Relaxed surfaces of NiV2O6 (P-1)

Miller indices refer to the conventional cell with roughly a = 4.8 Å, b = 7.1 Å, c = 8.8 Å, alpha = 102.2°, beta = 90.2°, gamma = 94.1°. A slab's termination, or an adsorbate's site, needn't be the most stable one. Unless it was free, the lattice is the bulk crystal's, which may come from another functional.

A (010) slab with H added as an adsorbate (1 H, 12 Ni, 72 O and 24 V atoms, net moment 25 μB), relaxed in r2SCAN+U with the first 30 atoms held:
109
Lattice="-9.5863 0 0 4.7638 -8.7925 0 0 0 28.8328" pbc="T T F"
O -6.074 -5.869 6.052
O -1.278 -5.87 6.052
O -3.875 -7.463 6.329
O 0.919 -7.467 6.331
O -3.884 -4.251 6.287
O 0.913 -4.254 6.286
V -4.638 -5.851 6.712
V 0.158 -5.854 6.712
O -7.599 -1.479 7.014
O -2.799 -1.481 7.023
V -3.277 -8.603 7.524
V 1.518 -8.605 7.527
V -3.289 -3.14 7.514
V 1.503 -3.138 7.511
O -6.92 -3.909 8.349
O -2.128 -3.918 8.348
O -2.082 -7.866 8.352
O 2.71 -7.863 8.355
O -4.778 -5.812 8.43
O 0.017 -5.814 8.429
O -4.562 -2.875 8.61
O 0.227 -2.875 8.605
O -9.287 -0.045 8.644
O -4.494 -0.047 8.647
Ni -5.448 -7.311 9.609
Ni -0.656 -7.311 9.608
Ni -5.437 -4.353 9.662
Ni -0.643 -4.354 9.662
Ni -5.247 -1.442 9.783
Ni -0.456 -1.441 9.778
O -6.355 -5.843 10.656
O -1.564 -5.845 10.654
O -3.894 -6.977 10.828
O 0.902 -6.976 10.822
O -6.221 -2.857 10.771
O -1.431 -2.856 10.765
O -1.215 -8.78 10.934
O 3.582 -8.782 10.938
O -8.506 -1.681 10.899
O -3.715 -1.68 10.908
O -3.744 -4.338 11.154
O 1.049 -4.336 11.157
V -2.953 -5.947 11.633
V 1.838 -5.944 11.629
V -7.652 -2.794 11.702
V -2.862 -2.802 11.699
V -1.381 -8.743 12.612
V 3.413 -8.746 12.614
O -2.259 -7.253 12.966
O 2.534 -7.256 12.963
O -6.629 -4.334 12.981
O -1.838 -4.339 12.965
O -7.01 -1.432 13.016
O -2.214 -1.436 13.017
O -4.255 -2.851 13.325
O 0.523 -2.841 13.314
O -4.667 -8.738 13.376
O 0.126 -8.739 13.368
O -4.246 -5.821 13.369
O 0.546 -5.823 13.355
V -5.123 -4.332 13.737
V -0.327 -4.331 13.711
V -8.415 -1.475 14.638
V -3.607 -1.482 14.633
V -3.562 -7.128 14.707
V 1.246 -7.129 14.692
O -2.76 -8.737 15.184
O 2.036 -8.737 15.174
O -5.279 -4.305 15.415
O -0.49 -4.301 15.391
O -7.55 -2.6 15.411
O -2.745 -2.591 15.435
O -2.606 -6.11 15.512
O 2.177 -6.085 15.485
O -5.034 -1.423 15.576
O -0.245 -1.423 15.597
O -4.946 -7.224 15.683
O -0.14 -7.227 15.681
Ni -1.209 -2.866 16.544
Ni -6.029 -2.84 16.542
Ni -1.066 -8.713 16.648
Ni 3.716 -8.706 16.7
Ni -1.046 -5.763 16.72
Ni -5.896 -5.784 16.756
O -2.074 -4.259 17.635
O -6.795 -4.214 17.665
O -6.691 -1.381 17.709
O -1.89 -1.454 17.758
O -1.688 -7.262 17.916
O 3.021 -7.296 17.895
O 0.312 -5.131 18.015
O -9.129 -0.3 18.006
O -4.302 -0.343 18.006
O -4.481 -5.287 18.08
V -3.251 -4.51 18.812
V 1.537 -4.385 18.811
V -3.182 -1.189 18.803
V -7.952 -1.081 18.814
O -3.704 -2.805 19.292
O 1.108 -2.696 19.33
V -1.8 -7.208 19.632
V 3.026 -7.054 19.679
O -2.579 -5.592 20.012
O 2.149 -5.432 20.028
O -2.558 -8.791 20.063
O -2.565 -0.065 20.169
O -0.359 -7.199 20.287
O -5.207 -7.286 20.488
H -1.982 -0.456 20.835

A (010) slab with H added as an adsorbate (1 H, 12 Ni, 72 O and 24 V atoms, net moment 23 μB), relaxed in r2SCAN+U with the first 30 atoms held:
109
Lattice="-9.5863 0 0 4.7638 -8.7925 0 0 0 28.8328" pbc="T T F"
O -6.074 -5.869 6.052
O -1.278 -5.87 6.052
O -3.875 -7.463 6.329
O 0.919 -7.467 6.331
O -3.884 -4.251 6.287
O 0.913 -4.254 6.286
V -4.638 -5.851 6.712
V 0.158 -5.854 6.712
O -7.599 -1.479 7.014
O -2.799 -1.481 7.023
V -3.277 -8.603 7.524
V 1.518 -8.605 7.527
V -3.289 -3.14 7.514
V 1.503 -3.138 7.511
O -6.92 -3.909 8.349
O -2.128 -3.918 8.348
O -2.082 -7.866 8.352
O 2.71 -7.863 8.355
O -4.778 -5.812 8.43
O 0.017 -5.814 8.429
O -4.562 -2.875 8.61
O 0.227 -2.875 8.605
O -9.287 -0.045 8.644
O -4.494 -0.047 8.647
Ni -5.448 -7.311 9.609
Ni -0.656 -7.311 9.608
Ni -5.437 -4.353 9.662
Ni -0.643 -4.354 9.662
Ni -5.247 -1.442 9.783
Ni -0.456 -1.441 9.778
O -6.358 -5.844 10.653
O -1.564 -5.845 10.654
O -3.894 -6.976 10.828
O 0.899 -6.975 10.827
O -6.222 -2.856 10.771
O -1.429 -2.856 10.765
O -1.213 -8.78 10.937
O 3.584 -8.78 10.937
O -8.506 -1.679 10.901
O -3.711 -1.678 10.9
O -3.746 -4.337 11.155
O 1.048 -4.335 11.158
V -2.954 -5.944 11.633
V 1.84 -5.945 11.633
V -7.655 -2.796 11.701
V -2.86 -2.797 11.698
V -1.379 -8.742 12.614
V 3.414 -8.741 12.614
O -2.259 -7.255 12.968
O 2.536 -7.251 12.963
O -6.629 -4.338 12.973
O -1.838 -4.337 12.965
O -7.009 -1.431 13.018
O -2.214 -1.431 13.01
O -4.262 -2.842 13.311
O 0.529 -2.839 13.317
O -4.668 -8.737 13.378
O 0.129 -8.732 13.372
O -4.242 -5.824 13.368
O 0.548 -5.821 13.365
V -5.119 -4.331 13.722
V -0.329 -4.328 13.717
V -8.402 -1.483 14.64
V -3.616 -1.479 14.625
V -3.547 -7.128 14.703
V 1.24 -7.123 14.703
O -2.752 -8.738 15.184
O 2.043 -8.731 15.174
O -5.274 -4.3 15.399
O -0.494 -4.295 15.394
O -7.545 -2.611 15.413
O -2.749 -2.597 15.406
O -2.602 -6.102 15.505
O 2.192 -6.094 15.497
O -5.034 -1.422 15.569
O -0.235 -1.422 15.598
O -4.93 -7.235 15.694
O -0.14 -7.218 15.693
Ni -6.022 -2.846 16.549
Ni -1.231 -2.849 16.542
Ni 3.689 -8.714 16.633
Ni -1.079 -8.714 16.672
Ni -5.851 -5.771 16.733
Ni -1.056 -5.75 16.742
O -6.765 -4.25 17.677
O -2.039 -4.223 17.659
O -6.657 -1.43 17.727
O -1.961 -1.412 17.705
O -1.744 -7.254 17.916
O 3.037 -7.275 17.902
O -4.435 -5.268 18.02
O 0.33 -5.117 18.011
O -4.357 -0.297 17.993
O -9.289 -0.453 18.21
H -0.445 -0.867 18.681
V -3.257 -4.464 18.807
V 1.591 -4.456 18.829
V -3.237 -1.136 18.814
V -7.782 -1.134 18.988
O -3.752 -2.79 19.278
O 1.287 -2.836 19.45
V 2.9 -7.229 19.623
V -1.789 -7.14 19.642
O 2.169 -5.629 20.014
O -2.592 -5.543 20.021
O -2.581 -0.075 20.045
O -2.515 -8.703 20.164
O -0.324 -7.104 20.238
O -5.249 -7.222 20.281

A (010) slab with H added as an adsorbate (1 H, 12 Ni, 72 O and 24 V atoms, net moment 23 μB), relaxed in r2SCAN+U with the first 30 atoms held:
109
Lattice="-9.5863 0 0 4.7638 -8.7925 0 0 0 28.8328" pbc="T T F"
O -6.074 -5.869 6.052
O -1.278 -5.87 6.052
O -3.875 -7.463 6.329
O 0.919 -7.467 6.331
O -3.884 -4.251 6.287
O 0.913 -4.254 6.286
V -4.638 -5.851 6.712
V 0.158 -5.854 6.712
O -7.599 -1.479 7.014
O -2.799 -1.481 7.023
V -3.277 -8.603 7.524
V 1.518 -8.605 7.527
V -3.289 -3.14 7.514
V 1.503 -3.138 7.511
O -6.92 -3.909 8.349
O -2.128 -3.918 8.348
O -2.082 -7.866 8.352
O 2.71 -7.863 8.355
O -4.778 -5.812 8.43
O 0.017 -5.814 8.429
O -4.562 -2.875 8.61
O 0.227 -2.875 8.605
O -9.287 -0.045 8.644
O -4.494 -0.047 8.647
Ni -5.448 -7.311 9.609
Ni -0.656 -7.311 9.608
Ni -5.437 -4.353 9.662
Ni -0.643 -4.354 9.662
Ni -5.247 -1.442 9.783
Ni -0.456 -1.441 9.778
O -6.357 -5.842 10.656
O -1.565 -5.847 10.652
O -3.894 -6.979 10.826
O 0.899 -6.974 10.824
O -6.223 -2.856 10.77
O -1.431 -2.856 10.764
O -1.219 -8.78 10.932
O 3.586 -8.782 10.943
O -8.507 -1.679 10.902
O -3.717 -1.682 10.908
O -3.746 -4.341 11.15
O 1.047 -4.332 11.161
V -2.952 -5.95 11.632
V 1.836 -5.942 11.63
V -7.651 -2.791 11.704
V -2.863 -2.807 11.696
V -1.381 -8.742 12.61
V 3.409 -8.747 12.619
O -2.264 -7.255 12.966
O 2.532 -7.254 12.963
O -6.632 -4.329 12.982
O -1.842 -4.345 12.96
O -7.008 -1.432 13.015
O -2.216 -1.439 13.016
O -4.248 -2.862 13.321
O 0.513 -2.828 13.324
O -4.679 -8.743 13.396
O 0.131 -8.735 13.356
O -4.261 -5.831 13.368
O 0.55 -5.815 13.358
V -5.124 -4.335 13.736
V -0.334 -4.327 13.712
V -3.604 -1.486 14.628
V -3.583 -7.138 14.706
V 1.25 -7.128 14.69
V -8.406 -1.492 14.65
O -2.765 -8.74 15.173
O 2.043 -8.735 15.179
O -5.275 -4.304 15.417
O -0.508 -4.295 15.387
O -7.528 -2.623 15.397
O -2.744 -2.585 15.445
O -2.629 -6.114 15.502
O 2.177 -6.084 15.496
O -5.045 -1.434 15.536
O -4.966 -7.232 15.698
O -0.144 -7.23 15.654
O -0.204 -1.431 15.662
Ni -1.082 -8.727 16.631
Ni -1.227 -2.865 16.579
Ni -6.012 -2.837 16.559
Ni 3.692 -8.724 16.691
Ni -5.884 -5.763 16.74
Ni -1.059 -5.773 16.699
O -6.752 -1.365 17.641
O -2.027 -4.279 17.663
O -6.769 -4.214 17.713
O -1.882 -1.436 17.775
O -1.672 -7.268 17.88
O 2.901 -7.259 17.909
O 0.362 -5.178 17.947
O -4.448 -5.311 18.02
O -4.36 -0.473 17.953
O -9.196 -0.061 18.139
H -4.648 -8.172 18.814
V -3.239 -4.55 18.813
V 1.539 -4.451 18.806
V -3.209 -1.216 18.827
V -7.934 -1.175 18.857
O -3.684 -2.877 19.322
O 1.051 -2.816 19.332
V -1.733 -7.245 19.604
V 2.751 -7.227 19.616
O -2.597 -5.673 19.995
O 2.115 -5.586 20.03
O -2.702 -0.061 20.054
O -7.192 -0.038 20.051
O -5.344 -7.279 20.189
O -0.272 -7.155 20.221

A (010) slab with H added as an adsorbate (1 H, 12 Ni, 72 O and 24 V atoms, net moment 23 μB), relaxed in r2SCAN+U with the first 30 atoms held:
109
Lattice="-9.5863 0 0 4.7638 -8.7925 0 0 0 28.8328" pbc="T T F"
O -6.074 -5.869 6.052
O -1.278 -5.87 6.052
O -3.875 -7.463 6.329
O 0.919 -7.467 6.331
O -3.884 -4.251 6.287
O 0.913 -4.254 6.286
V -4.638 -5.851 6.712
V 0.158 -5.854 6.712
O -7.599 -1.479 7.014
O -2.799 -1.481 7.023
V -3.277 -8.603 7.524
V 1.518 -8.605 7.527
V -3.289 -3.14 7.514
V 1.503 -3.138 7.511
O -6.92 -3.909 8.349
O -2.128 -3.918 8.348
O -2.082 -7.866 8.352
O 2.71 -7.863 8.355
O -4.778 -5.812 8.43
O 0.017 -5.814 8.429
O -4.562 -2.875 8.61
O 0.227 -2.875 8.605
O -9.287 -0.045 8.644
O -4.494 -0.047 8.647
Ni -5.448 -7.311 9.609
Ni -0.656 -7.311 9.608
Ni -5.437 -4.353 9.662
Ni -0.643 -4.354 9.662
Ni -5.247 -1.442 9.783
Ni -0.456 -1.441 9.778
O -6.358 -5.845 10.654
O -1.565 -5.845 10.653
O -3.893 -6.978 10.826
O 0.897 -6.974 10.828
O -6.223 -2.856 10.769
O -1.43 -2.856 10.767
O -1.22 -8.781 10.931
O 3.579 -8.782 10.939
O -8.507 -1.679 10.9
O -3.713 -1.679 10.906
O -3.745 -4.339 11.156
O 1.048 -4.335 11.154
V -2.952 -5.949 11.632
V 1.838 -5.942 11.631
V -7.653 -2.794 11.7
V -2.861 -2.801 11.699
V -1.383 -8.744 12.609
V 3.411 -8.746 12.616
O -2.259 -7.253 12.967
O 2.532 -7.255 12.967
O -6.632 -4.337 12.964
O -1.837 -4.341 12.968
O -7.01 -1.435 13.017
O -2.214 -1.439 13.022
O -4.252 -2.851 13.316
O 0.524 -2.84 13.315
O -4.669 -8.739 13.372
O 0.125 -8.736 13.357
O -4.248 -5.828 13.366
O 0.55 -5.817 13.367
V -5.123 -4.334 13.715
V -0.33 -4.328 13.722
V -8.416 -1.48 14.637
V -3.608 -1.49 14.634
V -3.555 -7.125 14.706
V 1.243 -7.135 14.696
O -2.76 -8.735 15.182
O 2.027 -8.742 15.176
O -5.293 -4.3 15.389
O -0.498 -4.286 15.401
O -7.558 -2.606 15.42
O -2.764 -2.604 15.449
O -2.611 -6.094 15.509
O 2.175 -6.105 15.51
O -5.052 -1.431 15.548
O -0.248 -1.417 15.589
O -4.938 -7.23 15.688
O -0.153 -7.233 15.667
Ni -6.02 -2.845 16.535
Ni -1.082 -8.727 16.64
Ni -1.223 -2.836 16.566
Ni 3.746 -8.713 16.722
Ni -5.869 -5.766 16.729
Ni -1.045 -5.763 16.712
O -6.772 -4.223 17.685
O -1.964 -4.245 17.714
O -6.719 -1.411 17.702
O -1.903 -1.408 17.755
O -1.71 -7.26 17.893
O 3.126 -7.251 17.926
O -4.429 -5.183 17.966
O 0.376 -5.208 17.973
O -4.367 -0.393 17.965
O -9.126 -0.348 18.044
V -3.231 -4.472 18.805
V 1.568 -4.467 18.803
V -7.951 -1.146 18.837
V -3.206 -1.148 18.82
O -3.676 -2.824 19.331
O 1.135 -2.792 19.329
V -1.827 -7.229 19.607
V 2.89 -7.231 19.652
O -2.752 -5.688 20.015
O 2.152 -5.602 20.006
O -7.279 -0.042 20.055
O -2.679 -0.019 20.054
O -0.394 -7.111 20.265
O -5.126 -7.283 20.44
H -4.499 -6.543 20.413

A (010) slab (12 Ni, 72 O and 24 V atoms, net moment 24 μB), relaxed in r2SCAN+U with the first 30 atoms held:
108
Lattice="-9.5863 0 0 4.7638 -8.7925 0 0 0 28.8328" pbc="T T F"
O -6.074 -5.869 6.052
O -1.278 -5.87 6.052
O -3.875 -7.463 6.329
O 0.919 -7.467 6.331
O -3.884 -4.251 6.287
O 0.913 -4.254 6.286
V -4.638 -5.851 6.712
V 0.158 -5.854 6.712
O -7.599 -1.479 7.014
O -2.799 -1.481 7.023
V -3.277 -8.603 7.524
V 1.518 -8.605 7.527
V -3.289 -3.14 7.514
V 1.503 -3.138 7.511
O -6.92 -3.909 8.349
O -2.128 -3.918 8.348
O -2.082 -7.866 8.352
O 2.71 -7.863 8.355
O -4.778 -5.812 8.43
O 0.017 -5.814 8.429
O -4.562 -2.875 8.61
O 0.227 -2.875 8.605
O -9.287 -0.045 8.644
O -4.494 -0.047 8.647
Ni -5.448 -7.311 9.609
Ni -0.656 -7.311 9.608
Ni -5.437 -4.353 9.662
Ni -0.643 -4.354 9.662
Ni -5.247 -1.442 9.783
Ni -0.456 -1.441 9.778
O -6.357 -5.845 10.654
O -1.564 -5.845 10.654
O -3.894 -6.976 10.827
O 0.899 -6.976 10.827
O -6.222 -2.857 10.77
O -1.429 -2.856 10.767
O -1.216 -8.781 10.935
O 3.578 -8.781 10.935
O -8.507 -1.68 10.9
O -3.712 -1.679 10.904
O -3.744 -4.337 11.156
O 1.048 -4.337 11.155
V -2.954 -5.946 11.632
V 1.839 -5.945 11.632
V -7.655 -2.797 11.699
V -2.86 -2.798 11.7
V -1.383 -8.744 12.612
V 3.41 -8.744 12.613
O -2.26 -7.253 12.967
O 2.533 -7.253 12.966
O -6.63 -4.339 12.97
O -1.837 -4.338 12.969
O -7.009 -1.436 13.017
O -2.216 -1.437 13.018
O -4.261 -2.846 13.316
O 0.532 -2.846 13.315
O -4.669 -8.737 13.367
O 0.124 -8.737 13.366
O -4.246 -5.822 13.367
O 0.548 -5.822 13.367
V -5.123 -4.331 13.722
V -0.329 -4.331 13.722
V -8.407 -1.484 14.635
V -3.613 -1.486 14.634
V -3.551 -7.129 14.703
V 1.243 -7.129 14.702
O -2.759 -8.738 15.178
O 2.034 -8.738 15.177
O -5.287 -4.294 15.4
O -0.493 -4.294 15.399
O -7.552 -2.604 15.427
O -2.76 -2.606 15.428
O -2.609 -6.098 15.506
O 2.184 -6.098 15.505
O -5.043 -1.427 15.569
O -0.251 -1.427 15.569
O -4.939 -7.23 15.682
O -0.145 -7.23 15.682
Ni -6.02 -2.841 16.553
Ni -1.227 -2.842 16.554
Ni -1.07 -8.722 16.671
Ni 3.722 -8.722 16.673
Ni -5.85 -5.763 16.726
Ni -1.056 -5.763 16.726
O -6.779 -4.235 17.685
O -1.987 -4.236 17.685
O -6.716 -1.406 17.72
O -1.922 -1.407 17.722
O -1.728 -7.262 17.903
O 3.062 -7.261 17.903
O -4.428 -5.209 17.986
O 0.367 -5.207 17.984
O -9.151 -0.369 17.996
O -4.359 -0.373 17.996
V -3.23 -4.472 18.81
V 1.564 -4.47 18.81
V -7.982 -1.143 18.824
V -3.19 -1.145 18.825
O -3.672 -2.804 19.321
O 1.123 -2.802 19.32
V -1.865 -7.222 19.62
V 2.923 -7.222 19.621
O -2.63 -5.612 20.004
O 2.163 -5.61 20.004
O -7.381 -0.029 20.047
O -2.593 -0.03 20.048
O -5.228 -7.205 20.28
O -0.428 -7.204 20.279
